Relaxed structures from a DFT study of AlMe2Cl adsorbed on AlN(10-10), with one F on each top Al and one H on each top N

They can include metastable forms and reference structures, such as a clean host or a free molecule. Learned potentials proposed many of the starting structures, and made any amorphous part.

A slab (Al49C2ClF12H18N48), relaxed in r2SCAN+rVV10 with the first 60 atoms held:
130
Lattice="10.556 0 0 -4.6852 8.7729 0 0 0 33" pbc="T T F"
F 1.662 0.183 5
F 4.399 1.645 5
F 7.137 3.107 5
F -0.681 4.57 5
F 2.057 6.031 5
F 4.794 7.494 5
H 8.136 1.237 5.637
H 0.318 2.699 5.636
H 3.056 4.161 5.636
H 5.794 5.623 5.637
H -2.025 7.085 5.637
H 0.713 8.548 5.637
Al 1.38 0.71 6.552
N 8.307 0.917 6.597
Al 4.118 2.172 6.552
N 0.489 2.379 6.597
Al 6.856 3.635 6.552
N 3.227 3.841 6.597
Al -0.963 5.097 6.552
N 5.964 5.304 6.597
Al 1.775 6.559 6.552
N -1.854 6.766 6.597
Al 4.513 8.021 6.552
N 0.884 8.228 6.597
Al 6.636 0.751 7.45
Al -1.182 2.213 7.45
Al 1.556 3.675 7.45
Al 4.294 5.137 7.45
Al -3.524 6.599 7.45
Al -0.787 8.061 7.45
N 3.015 0.944 7.467
N 5.753 2.406 7.467
N -2.066 3.868 7.467
N 0.672 5.33 7.467
N 3.41 6.792 7.467
N -4.408 8.254 7.467
N 6.924 0.213 9.236
N -0.894 1.675 9.236
N 1.843 3.137 9.236
N 4.581 4.599 9.236
N -3.237 6.062 9.236
N -0.499 7.524 9.236
Al 0 0 9.25
Al 2.738 1.462 9.25
Al 5.476 2.924 9.25
Al -2.342 4.386 9.25
Al 0.395 5.848 9.25
Al 3.133 7.311 9.25
Al 5.278 0.001 10.14
Al 8.015 1.463 10.14
Al 0.197 2.925 10.14
Al 2.935 4.387 10.14
Al 5.673 5.849 10.14
Al -2.146 7.311 10.14
N 1.646 0.213 10.15
N 4.383 1.675 10.15
N 7.121 3.137 10.151
N -0.697 4.6 10.151
N 2.041 6.062 10.15
N 4.779 7.524 10.15
Al 1.368 0.732 11.939
N 8.292 0.942 11.931
Al 4.106 2.194 11.942
N 0.473 2.406 11.928
Al 6.845 3.656 11.941
N 3.212 3.868 11.93
Al -0.975 5.117 11.94
N 5.949 5.33 11.929
Al 1.764 6.581 11.939
N -1.867 6.792 11.929
Al 4.503 8.042 11.941
N 0.87 8.256 11.931
Al 6.648 0.733 12.83
N 3.013 0.943 12.845
Al -1.172 2.193 12.83
N 5.754 2.406 12.842
Al 1.565 3.655 12.826
N -2.065 3.868 12.842
Al 4.305 5.117 12.831
N 0.673 5.332 12.842
Al -3.514 6.579 12.828
N 3.408 6.792 12.843
Al -0.778 8.043 12.824
N -4.407 8.255 12.842
Al -0.009 0.018 14.63
N 6.916 0.208 14.623
Al 2.716 1.483 14.632
N 9.66 1.671 14.609
Al 5.474 2.948 14.63
N 1.838 3.137 14.607
Al -2.352 4.402 14.631
N 4.583 4.598 14.615
Al 0.384 5.864 14.626
N -3.232 6.058 14.606
Al 3.127 7.329 14.628
N -0.494 7.526 14.614
Al 5.269 0.01 15.479
N 1.661 0.177 15.488
Al 8.032 1.439 15.541
N 4.387 1.661 15.464
Al 0.205 2.902 15.525
N 7.146 3.106 15.477
Al 2.944 4.363 15.52
N -0.679 4.57 15.474
Al 5.689 5.83 15.526
N 2.052 6.042 15.481
Al -2.136 7.283 15.524
N 4.795 7.491 15.466
H 4.275 1.98 16.439
H -0.858 4.886 16.434
H 4.63 7.818 16.425
H 1.506 0.491 16.455
H 6.947 3.372 16.452
H 1.914 6.299 16.463
F 8.356 0.786 17.039
F -1.773 6.708 17.045
F 0.462 2.376 17.078
F 3.161 3.883 17.09
F 5.992 5.37 17.088
F 0.763 8.32 17.133
H 2.739 1.293 18.099
Cl 5.911 2.3 18.427
H -2.142 8.401 18.712
C 3.097 0.562 18.833
Al 5.037 0.345 18.858
H 2.43 7.93 19.742
H 2.791 0.986 19.797
H 0.998 6.933 20.022
C 1.374 7.96 20.027
H 1.34 8.302 21.065

A slab (Al49C2ClF12H18N48), relaxed in r2SCAN+rVV10 with the first 60 atoms held:
130
Lattice="10.556 0 0 -4.6852 8.7729 0 0 0 33" pbc="T T F"
F 1.662 0.183 5
F 4.399 1.645 5
F 7.137 3.107 5
F -0.681 4.57 5
F 2.057 6.031 5
F 4.794 7.494 5
H 8.136 1.237 5.637
H 0.318 2.699 5.636
H 3.056 4.161 5.636
H 5.794 5.623 5.637
H -2.025 7.085 5.637
H 0.713 8.548 5.637
Al 1.38 0.71 6.552
N 8.307 0.917 6.597
Al 4.118 2.172 6.552
N 0.489 2.379 6.597
Al 6.856 3.635 6.552
N 3.227 3.841 6.597
Al -0.963 5.097 6.552
N 5.964 5.304 6.597
Al 1.775 6.559 6.552
N -1.854 6.766 6.597
Al 4.513 8.021 6.552
N 0.884 8.228 6.597
Al 6.636 0.751 7.45
Al -1.182 2.213 7.45
Al 1.556 3.675 7.45
Al 4.294 5.137 7.45
Al -3.524 6.599 7.45
Al -0.787 8.061 7.45
N 3.015 0.944 7.467
N 5.753 2.406 7.467
N -2.066 3.868 7.467
N 0.672 5.33 7.467
N 3.41 6.792 7.467
N -4.408 8.254 7.467
N 6.924 0.213 9.236
N -0.894 1.675 9.236
N 1.843 3.137 9.236
N 4.581 4.599 9.236
N -3.237 6.062 9.236
N -0.499 7.524 9.236
Al 0 0 9.25
Al 2.738 1.462 9.25
Al 5.476 2.924 9.25
Al -2.342 4.386 9.25
Al 0.395 5.848 9.25
Al 3.133 7.311 9.25
Al 5.278 0.001 10.14
Al 8.015 1.463 10.14
Al 0.197 2.925 10.14
Al 2.935 4.387 10.14
Al 5.673 5.849 10.14
Al -2.146 7.311 10.14
N 1.646 0.213 10.15
N 4.383 1.675 10.15
N 7.121 3.137 10.151
N -0.697 4.6 10.151
N 2.041 6.062 10.15
N 4.779 7.524 10.15
Al 1.368 0.732 11.941
N 8.292 0.944 11.928
Al 4.107 2.194 11.94
N 0.474 2.406 11.93
Al 6.844 3.655 11.94
N 3.212 3.868 11.929
Al -0.974 5.119 11.94
N 5.951 5.33 11.929
Al 1.765 6.58 11.941
N -1.868 6.793 11.931
Al 4.5 8.043 11.939
N 0.869 8.253 11.931
Al 6.646 0.731 12.83
N 3.016 0.944 12.841
Al 9.383 2.193 12.826
N 5.753 2.406 12.842
Al 1.568 3.655 12.831
N -2.066 3.87 12.843
Al 4.305 5.117 12.828
N 0.67 5.33 12.844
Al 7.04 6.581 12.825
N 3.411 6.792 12.841
Al -0.775 8.044 12.829
N 6.146 8.254 12.845
Al 10.534 0.022 14.631
N 6.923 0.209 14.609
Al 2.736 1.486 14.629
N 9.656 1.675 14.607
Al 5.467 2.941 14.632
N 1.846 3.136 14.616
Al 8.202 4.402 14.628
N 4.587 4.597 14.607
Al 0.39 5.867 14.628
N -3.232 6.064 14.614
Al 3.123 7.329 14.629
N -0.506 7.519 14.623
N 1.649 0.199 15.463
Al 8.024 1.44 15.525
N 4.409 1.644 15.474
Al 0.207 2.901 15.521
N 7.14 3.108 15.476
Al 2.951 4.367 15.527
N -0.686 4.58 15.481
Al 5.682 5.822 15.526
N 2.058 6.029 15.466
Al -2.153 7.321 15.479
N 4.793 7.489 15.487
Al 0.609 8.75 15.54
H 1.541 0.52 16.438
H 6.961 3.424 16.436
H 1.893 6.356 16.425
H 4.205 1.906 16.45
H -0.823 4.837 16.463
H 4.631 7.807 16.452
F 6.048 5.255 17.049
F 0.933 8.097 17.039
F 8.286 0.91 17.077
F 0.419 2.42 17.09
F 3.256 3.91 17.089
F -1.967 6.856 17.132
H 5.883 8.499 18.132
Cl 3.159 0.858 18.398
H 5.741 6.876 18.851
Al -2.334 7.655 18.866
C 6.279 7.825 18.902
H -0.188 6.541 19.677
H 5.995 8.304 19.846
H -1.573 5.492 20.004
C -1.234 6.533 19.998
H -1.245 6.871 21.038

A slab (Al49C2ClF12H18N48), relaxed in r2SCAN+rVV10 with the first 60 atoms held:
130
Lattice="10.556 0 0 -4.6852 8.7729 0 0 0 33" pbc="T T F"
F 1.662 0.183 5
F 4.399 1.645 5
F 7.137 3.107 5
F -0.681 4.57 5
F 2.057 6.031 5
F 4.794 7.494 5
H 8.136 1.237 5.637
H 0.318 2.699 5.636
H 3.056 4.161 5.636
H 5.794 5.623 5.637
H -2.025 7.085 5.637
H 0.713 8.548 5.637
Al 1.38 0.71 6.552
N 8.307 0.917 6.597
Al 4.118 2.172 6.552
N 0.489 2.379 6.597
Al 6.856 3.635 6.552
N 3.227 3.841 6.597
Al -0.963 5.097 6.552
N 5.964 5.304 6.597
Al 1.775 6.559 6.552
N -1.854 6.766 6.597
Al 4.513 8.021 6.552
N 0.884 8.228 6.597
Al 6.636 0.751 7.45
Al -1.182 2.213 7.45
Al 1.556 3.675 7.45
Al 4.294 5.137 7.45
Al -3.524 6.599 7.45
Al -0.787 8.061 7.45
N 3.015 0.944 7.467
N 5.753 2.406 7.467
N -2.066 3.868 7.467
N 0.672 5.33 7.467
N 3.41 6.792 7.467
N -4.408 8.254 7.467
N 6.924 0.213 9.236
N -0.894 1.675 9.236
N 1.843 3.137 9.236
N 4.581 4.599 9.236
N -3.237 6.062 9.236
N -0.499 7.524 9.236
Al 0 0 9.25
Al 2.738 1.462 9.25
Al 5.476 2.924 9.25
Al -2.342 4.386 9.25
Al 0.395 5.848 9.25
Al 3.133 7.311 9.25
Al 5.278 0.001 10.14
Al 8.015 1.463 10.14
Al 0.197 2.925 10.14
Al 2.935 4.387 10.14
Al 5.673 5.849 10.14
Al -2.146 7.311 10.14
N 1.646 0.213 10.15
N 4.383 1.675 10.15
N 7.121 3.137 10.151
N -0.697 4.6 10.151
N 2.041 6.062 10.15
N 4.779 7.524 10.15
Al 1.369 0.732 11.942
N 8.292 0.944 11.928
Al 4.108 2.194 11.94
N 0.475 2.406 11.93
Al 6.844 3.655 11.94
N 3.212 3.868 11.929
Al -0.974 5.119 11.94
N 5.952 5.33 11.929
Al 1.765 6.58 11.941
N -1.868 6.793 11.931
Al 4.501 8.043 11.939
N 0.869 8.253 11.931
Al 6.647 0.731 12.83
N 3.016 0.944 12.842
Al 9.383 2.193 12.827
N 5.753 2.406 12.841
Al 1.568 3.655 12.831
N -2.065 3.87 12.843
Al 4.305 5.117 12.828
N 0.67 5.33 12.843
Al 7.04 6.581 12.825
N 3.412 6.792 12.842
Al -0.775 8.044 12.829
N 6.146 8.254 12.845
Al 10.535 0.021 14.632
N 6.923 0.209 14.609
Al 2.736 1.486 14.63
N 9.656 1.675 14.607
Al 5.467 2.94 14.631
N 1.846 3.136 14.616
Al 8.203 4.402 14.627
N 4.587 4.597 14.606
Al 0.39 5.867 14.628
N -3.231 6.064 14.614
Al 3.124 7.329 14.63
N -0.506 7.519 14.623
N 1.65 0.199 15.464
Al 8.024 1.44 15.525
N 4.409 1.644 15.475
Al 0.207 2.901 15.521
N 7.14 3.108 15.475
Al 2.951 4.368 15.526
N -0.685 4.579 15.481
Al 5.682 5.821 15.525
N 2.058 6.029 15.466
Al -2.153 7.32 15.479
N 4.794 7.488 15.488
Al 0.61 8.75 15.54
H 1.541 0.519 16.439
H 6.96 3.424 16.435
H 1.892 6.356 16.425
H 4.208 1.909 16.451
H -0.823 4.838 16.463
H 4.636 7.804 16.454
F 6.046 5.249 17.047
F 0.934 8.097 17.038
F 8.284 0.91 17.077
F 0.422 2.42 17.09
F 3.255 3.908 17.088
F -1.966 6.857 17.131
H 5.89 8.552 18.134
Cl 3.169 0.85 18.413
H 5.723 6.9 18.783
Al -2.345 7.652 18.864
C 6.268 7.841 18.878
H -0.217 6.522 19.691
H 5.976 8.281 19.838
H -1.609 5.479 20
C -1.265 6.517 20.003
H -1.283 6.849 21.044

A slab (Al49C2ClF12H18N48), relaxed in r2SCAN+rVV10 with the first 60 atoms held:
130
Lattice="10.556 0 0 -4.6852 8.7729 0 0 0 33" pbc="T T F"
F 1.662 0.183 5
F 4.399 1.645 5
F 7.137 3.107 5
F -0.681 4.57 5
F 2.057 6.031 5
F 4.794 7.494 5
H 8.136 1.237 5.637
H 0.318 2.699 5.636
H 3.056 4.161 5.636
H 5.794 5.623 5.637
H -2.025 7.085 5.637
H 0.713 8.548 5.637
Al 1.38 0.71 6.552
N 8.307 0.917 6.597
Al 4.118 2.172 6.552
N 0.489 2.379 6.597
Al 6.856 3.635 6.552
N 3.227 3.841 6.597
Al -0.963 5.097 6.552
N 5.964 5.304 6.597
Al 1.775 6.559 6.552
N -1.854 6.766 6.597
Al 4.513 8.021 6.552
N 0.884 8.228 6.597
Al 6.636 0.751 7.45
Al -1.182 2.213 7.45
Al 1.556 3.675 7.45
Al 4.294 5.137 7.45
Al -3.524 6.599 7.45
Al -0.787 8.061 7.45
N 3.015 0.944 7.467
N 5.753 2.406 7.467
N -2.066 3.868 7.467
N 0.672 5.33 7.467
N 3.41 6.792 7.467
N -4.408 8.254 7.467
N 6.924 0.213 9.236
N -0.894 1.675 9.236
N 1.843 3.137 9.236
N 4.581 4.599 9.236
N -3.237 6.062 9.236
N -0.499 7.524 9.236
Al 0 0 9.25
Al 2.738 1.462 9.25
Al 5.476 2.924 9.25
Al -2.342 4.386 9.25
Al 0.395 5.848 9.25
Al 3.133 7.311 9.25
Al 5.278 0.001 10.14
Al 8.015 1.463 10.14
Al 0.197 2.925 10.14
Al 2.935 4.387 10.14
Al 5.673 5.849 10.14
Al -2.146 7.311 10.14
N 1.646 0.213 10.15
N 4.383 1.675 10.15
N 7.121 3.137 10.151
N -0.697 4.6 10.151
N 2.041 6.062 10.15
N 4.779 7.524 10.15
Al 1.369 0.731 11.941
N 8.292 0.944 11.928
Al 4.107 2.194 11.939
N 0.474 2.406 11.93
Al 6.843 3.656 11.94
N 3.213 3.869 11.927
Al -0.974 5.118 11.94
N 5.952 5.331 11.932
Al 1.765 6.582 11.939
N -1.868 6.792 11.934
Al 4.501 8.041 11.94
N 0.868 8.254 11.931
Al 6.647 0.732 12.828
N 3.018 0.943 12.842
Al 9.384 2.191 12.829
N 5.752 2.406 12.842
Al 1.568 3.657 12.825
N -2.067 3.868 12.841
Al 4.303 5.12 12.829
N 0.672 5.333 12.841
Al -3.514 6.581 12.833
N 3.407 6.793 12.842
Al -0.776 8.042 12.833
N -4.408 8.252 12.838
Al 10.54 0.01 14.626
N 6.922 0.213 14.608
Al 2.733 1.49 14.625
N 9.661 1.667 14.612
Al 5.465 2.947 14.627
N 1.849 3.139 14.605
Al 8.202 4.402 14.624
N 4.58 4.6 14.609
Al 0.388 5.865 14.626
N -3.231 6.064 14.63
Al 3.122 7.332 14.632
N -0.503 7.521 14.63
N 1.662 0.2 15.458
Al 8.025 1.441 15.529
N 4.401 1.651 15.483
Al 0.214 2.895 15.51
N 7.136 3.112 15.47
Al 2.947 4.368 15.525
N -0.678 4.562 15.456
Al 5.673 5.831 15.535
N 2.052 6.034 15.482
Al -2.147 7.314 15.517
N 4.785 7.491 15.468
Al 0.612 8.761 15.531
H 1.431 0.478 16.421
H 4.227 1.968 16.445
H 6.963 3.424 16.433
H -0.82 4.82 16.437
H 1.89 6.356 16.443
H 4.707 7.811 16.444
F 8.248 0.962 17.098
F 0.478 2.46 17.089
F 3.227 3.846 17.078
F 5.951 5.25 17.072
F 0.912 8.241 17.083
Cl -1.79 6.726 17.594
F 6.114 8.258 17.8
H 2.622 1.48 18.28
Al -3.318 8.134 19.072
C 2.538 0.908 19.209
H 3.548 0.616 19.514
H 2.173 1.622 19.953
H 6.335 5.956 20.022
C 6.794 6.851 20.451
H -2.882 6.535 21.018
H 6.085 7.265 21.173
